Relaxed surfaces of La3AlGe (Pmc21)

Miller indices refer to the conventional cell with roughly a = 4.6 Å, b = 8.1 Å, c = 8.1 Å. A slab's termination, or an adsorbate's site, needn't be the most stable one. Unless it was free, the lattice is the bulk crystal's, which may come from another functional.

A (121) slab (8 Al, 8 Ge and 24 La atoms, net moment 0.6 μB), relaxed in r2SCAN with the first 17 atoms held:
40
Lattice="9.1937 0 0 -4.5688 11.4546 0 0 0 26.1245" pbc="T T F"
Ge 1.955 0.77 11.615
La 4.741 6.86 11.643
Ge 5.41 3.559 11.687
La 7.99 1.654 11.911
La -1.205 5.481 11.894
La -0.999 9.301 12.05
Al 5.075 10.228 12.336
La 2.251 3.822 12.581
Al 1.621 7.111 12.58
La 4.534 0.905 13.543
Ge -0.329 3.526 14.477
Ge 3.126 6.315 14.548
La 2.456 9.616 14.505
La 5.706 4.41 14.773
La 5.704 8.237 14.756
La 1.286 0.602 14.912
Al 7.36 1.529 15.198
La 4.507 6.775 7.98
La 6.894 3.995 8.841
Ge 7.772 1.012 8.917
La 1.131 2.639 8.947
Ge -0.39 9.367 9.015
La -3.427 10.431 9.159
La 1.19 6.538 9.435
Al -1.967 7.425 9.422
La 4.517 1.002 9.691
Al 3.852 4.326 9.723
La 2.448 9.676 10.032
La 0.03 6.554 15.453
Al -0.687 9.985 15.74
La 2.383 3.315 16.439
Ge 6.517 6.195 17.219
Ge 1.231 9.168 17.347
La 3.414 6.932 17.483
La 5.334 0.889 17.591
La -1.006 3.531 17.645
La 3.855 10.934 17.622
Al 2.376 0.097 17.734
Al 5.1 4.182 17.926
La -1.516 8.628 18.466

A (112) slab (8 Al, 8 Ge and 24 La atoms, net moment 2.3 μB), relaxed in r2SCAN with the first 17 atoms held:
40
Lattice="9.438 0 0 4.4506 11.3015 0 0 0 26.2323" pbc="T T F"
La 2.014 1.967 11.698
Ge 2.75 5.176 11.787
Al 8.383 8.261 11.891
La 5.198 7.24 12.073
La 5.547 3.362 12.166
La 9.906 11.128 12.256
Ge 6.688 10.153 12.458
Al 8.268 1.779 12.718
La 8.97 4.97 12.762
La 11.104 7.701 13.471
La 4.24 10.428 14.523
Ge 9.963 2.336 14.612
Al 6.158 5.421 14.716
La 2.973 4.4 14.899
La 3.322 0.522 14.991
La 7.68 8.288 15.082
Ge 4.463 7.312 15.283
La 1.66 2.045 8.177
La 4.084 4.867 8.968
Ge 4.972 7.891 9.117
Al 10.532 11.185 9.145
La 7.639 6.33 9.25
La 7.367 10.034 9.423
Ge 4.379 1.721 9.598
La 7.602 2.726 9.668
Al 10.452 4.674 9.839
La 11.194 7.937 9.924
La 13.461 10.663 10.31
La 6.767 2.266 15.671
Al 10.482 10.163 15.833
La 9.119 5.467 16.597
Al 3.811 2.592 17.405
Ge 12.494 10.892 17.384
La 10.112 1.929 17.58
La 11.914 7.774 17.603
La 5.748 9.243 17.705
La 5.346 5.367 17.806
Al 8.948 8.664 17.82
Ge 2.329 4.602 17.953
La 5.358 0.154 18.649

A (102) slab (8 Al, 8 Ge and 24 La atoms, net moment 0.4 μB), relaxed in r2SCAN with the first 20 atoms held:
40
Lattice="8.2507 0 0 0 12.1463 0 0 0 25.9715" pbc="T T F"
Al 1.207 1.227 10.827
Al 7.044 7.3 10.827
La 0.738 4.453 11.045
La 7.513 10.526 11.045
La 6.345 1.702 11.374
La 1.905 7.776 11.374
La 4.674 5.183 11.885
La 3.577 11.256 11.885
Ge 3.146 2.366 12.137
Ge 5.105 8.439 12.137
Al 7.044 3.842 13.834
Al 1.207 9.915 13.834
La 0.738 0.994 14.052
La 7.513 7.068 14.052
La 1.905 4.317 14.381
La 6.345 10.39 14.381
La 4.674 1.725 14.892
La 3.577 7.798 14.892
Ge 5.105 4.981 15.144
Ge 3.146 11.054 15.144
Al 1.11 4.907 7.97
Al 7.141 10.98 7.97
La 7.639 1.983 8.202
La 0.611 8.056 8.202
La 6.269 5.285 8.366
La 1.982 11.358 8.366
La 3.49 2.605 8.981
La 4.76 8.678 8.981
Ge 3.181 5.854 9.134
Ge 5.069 11.927 9.134
Al 7.045 0.359 16.926
Al 1.205 6.432 16.926
La 7.368 3.613 17.064
La 0.883 9.686 17.064
La 2.006 0.955 17.411
La 6.245 7.028 17.411
La 3.682 4.502 17.827
La 4.569 10.575 17.827
Ge 4.99 1.571 17.961
Ge 3.261 7.644 17.961

A (120) slab (8 Al, 8 Ge and 24 La atoms, net moment 1.5 μB), relaxed in r2SCAN with the first 20 atoms held:
40
Lattice="7.9701 0 0 0 12.3322 0 0 0 26.448" pbc="T T F"
Ge 4.891 12.323 10.886
Al 7.14 6.005 11.055
La 5.436 9.009 11.143
La 6.549 2.716 11.283
La 3.88 5.538 11.574
La 7.865 11.493 11.808
La 2.564 1.982 12.099
La 1.451 8.022 12.239
Al 3.155 11.026 12.327
Ge 0.906 4.708 12.496
Ge 4.891 3.397 13.952
Al 7.14 9.411 14.121
La 5.436 0.083 14.209
La 6.549 6.122 14.349
La 3.88 8.944 14.64
La 7.865 2.567 14.874
La 2.564 5.388 15.165
La 1.451 11.428 15.305
Al 3.155 2.1 15.393
Ge 0.906 8.114 15.562
Ge 5.071 8.809 8.044
Al 7.047 2.534 8.097
La 5.563 5.574 8.2
La 6.507 11.648 8.301
La 3.864 1.971 8.457
La 7.965 8.126 8.733
La 2.708 10.875 9.078
Al 3.176 7.559 9.187
La 1.379 4.545 9.263
Ge 0.931 1.287 9.409
Ge 4.916 6.818 17.039
La 5.364 3.56 17.185
Al 7.161 0.545 17.261
La 6.693 9.561 17.37
La 3.98 12.311 17.715
La 7.849 6.134 17.991
La 2.522 8.788 18.147
La 1.578 2.53 18.248
Al 3.062 5.571 18.351
Ge 1.086 11.628 18.404

A (100) slab (6 Al, 6 Ge and 18 La atoms, net moment 2.9 μB), relaxed in r2SCAN with the first 10 atoms held:
30
Lattice="7.9701 0 0 0 8.2507 0 0 0 27.0971" pbc="T T F"
Al 3.155 1.207 12.403
La 7.865 1.905 12.403
Ge 4.891 3.146 12.403
Ge 0.906 5.105 12.403
La 3.88 6.345 12.403
Al 7.14 7.044 12.403
La 5.436 0.738 14.694
La 2.564 3.577 14.694
La 6.549 4.674 14.694
La 1.451 7.513 14.694
La 7.822 2.347 7.42
La 3.837 5.903 7.42
Al 3.151 1.223 7.908
Al 7.136 7.028 7.908
Ge 4.886 3.051 8.045
Ge 0.901 5.199 8.045
La 5.462 0.597 10.006
La 1.477 7.654 10.006
La 2.527 3.569 10.153
La 6.512 4.682 10.153
La 7.909 1.921 16.819
La 3.924 6.33 16.819
Ge 4.898 3.126 17.043
Ge 0.913 5.125 17.043
Al 3.132 1.178 17.05
Al 7.117 7.072 17.05
La 5.541 0.754 19.106
La 2.501 3.498 19.092
La 6.486 4.753 19.092
La 1.556 7.497 19.106

A (031) slab (10 Al, 10 Ge and 30 La atoms, net moment 1.1 μB), relaxed in r2SCAN with the first 15 atoms held:
50
Lattice="4.5828 0 0 0 25.2938 0 0 0 27.3726" pbc="T T F"
La 2.291 15.072 11.607
La 2.291 19.32 11.702
Ge 0 7.267 11.753
Al 0 9.541 13.02
La 2.291 1.792 13.186
La 2.291 22.961 13.449
La 0 17.405 13.598
Ge 0 20.621 13.801
La 0 4.861 13.896
Al 0 14.095 14.002
La 2.291 7.538 14.207
La 2.291 11.786 14.302
Ge 0 25.027 14.353
Al 0 2.007 15.619
La 2.291 19.552 15.786
La 2.291 16.729 8.107
Al 0 24.706 8.177
La 2.291 12.603 8.284
La 0 7.483 8.532
La 0 19.831 8.691
Ge 0 10.55 8.812
Al 0 4.134 8.868
La 2.291 1.824 8.962
Ge 0 14.775 9.105
La 2.291 22.704 9.277
Al 0 17.071 10.393
La 2.291 9.349 10.651
La 2.291 5.29 10.834
La 0 25.016 11.133
Ge 0 2.91 11.157
La 0 12.381 11.312
Al 0 21.614 11.372
La 0 9.988 16.043
La 2.291 15.352 16.11
La 0 22.587 16.388
Ge 0 13.094 16.505
La 2.291 4.182 16.687
La 2.291 0.044 16.769
Al 0 6.862 16.76
Ge 0 17.381 17.079
Al 0 19.759 18.237
La 2.291 11.563 18.342
Ge 0 5.068 18.525
La 0 2.104 18.931
Ge 0 9.196 18.854
Al 0 24.099 19.017
La 2.291 7.26 19.128
La 0 14.768 19.066
La 2.291 17.784 19.275
La 2.291 21.763 19.31

A (011) slab (4 Al, 4 Ge and 12 La atoms, net moment 0.5 μB), relaxed in r2SCAN with the first 6 atoms held:
20
Lattice="4.5828 0 0 0 11.4715 0 0 0 26.8858" pbc="T T F"
Ge 0 7.567 12.056
La 2.291 1.627 12.617
La 0 4.609 13.333
La 0 10.571 13.552
La 2.291 7.514 14.311
Al 0 1.842 15.193
La 0 4.519 7.91
La 2.291 1.55 8.712
Al 0 7.164 9.546
Ge 0 0.258 10.558
Al 0 2.867 10.598
La 2.291 9.426 10.579
La 2.291 5.343 10.803
Ge 0 6.134 16.363
Al 0 8.78 16.441
La 2.291 11.227 16.484
La 2.291 3.749 16.705
Ge 0 1.602 17.673
La 2.291 7.46 18.192
La 0 10.533 19.198

A (013) slab (10 Al, 10 Ge and 30 La atoms, net moment 1.5 μB), relaxed in r2SCAN with the first 15 atoms held:
50
Lattice="4.5828 0 0 0 26.0036 0 0 0 27.2259" pbc="T T F"
La 2.291 9.251 11.459
La 2.291 13.339 11.606
Al 0 21.445 11.819
Ge 0 19.067 12.878
La 2.291 1.22 13.06
La 2.291 5.668 13.323
Ge 0 8.127 13.542
La 0 24.185 13.463
La 0 11.483 13.56
Al 0 14.668 13.824
La 2.291 17.105 13.988
La 2.291 21.192 14.135
Al 0 3.295 14.348
Ge 0 0.917 15.407
La 2.291 9.074 15.589
La 2.291 11.677 8.137
La 2.291 16.059 8.197
Ge 0 3.609 8.282
La 0 8.696 8.479
La 0 21.385 8.488
Ge 0 18.143 8.658
La 2.291 1.331 8.805
Al 0 24.695 8.869
La 2.291 5.508 9.041
Al 0 13.718 9.192
Ge 0 11.285 10.28
La 2.291 19.362 10.566
La 2.291 23.649 10.78
Ge 0 0.233 10.937
La 0 16.378 11.131
La 0 3.409 11.17
Al 0 6.846 11.206
La 2.291 13.459 15.921
La 0 6.092 16.044
La 0 19.161 16.066
Ge 0 15.875 16.162
Al 0 22.344 16.385
La 2.291 24.91 16.428
La 2.291 2.923 16.643
Al 0 11.18 16.894
La 2.291 17.02 18.03
Ge 0 8.805 18.076
Ge 0 23.901 18.348
Al 0 4.317 18.613
La 0 13.901 18.618
La 0 0.892 18.7
La 2.291 21.738 18.755
La 2.291 6.78 18.894
La 2.291 10.78 19.105
Al 0 19.359 19.056
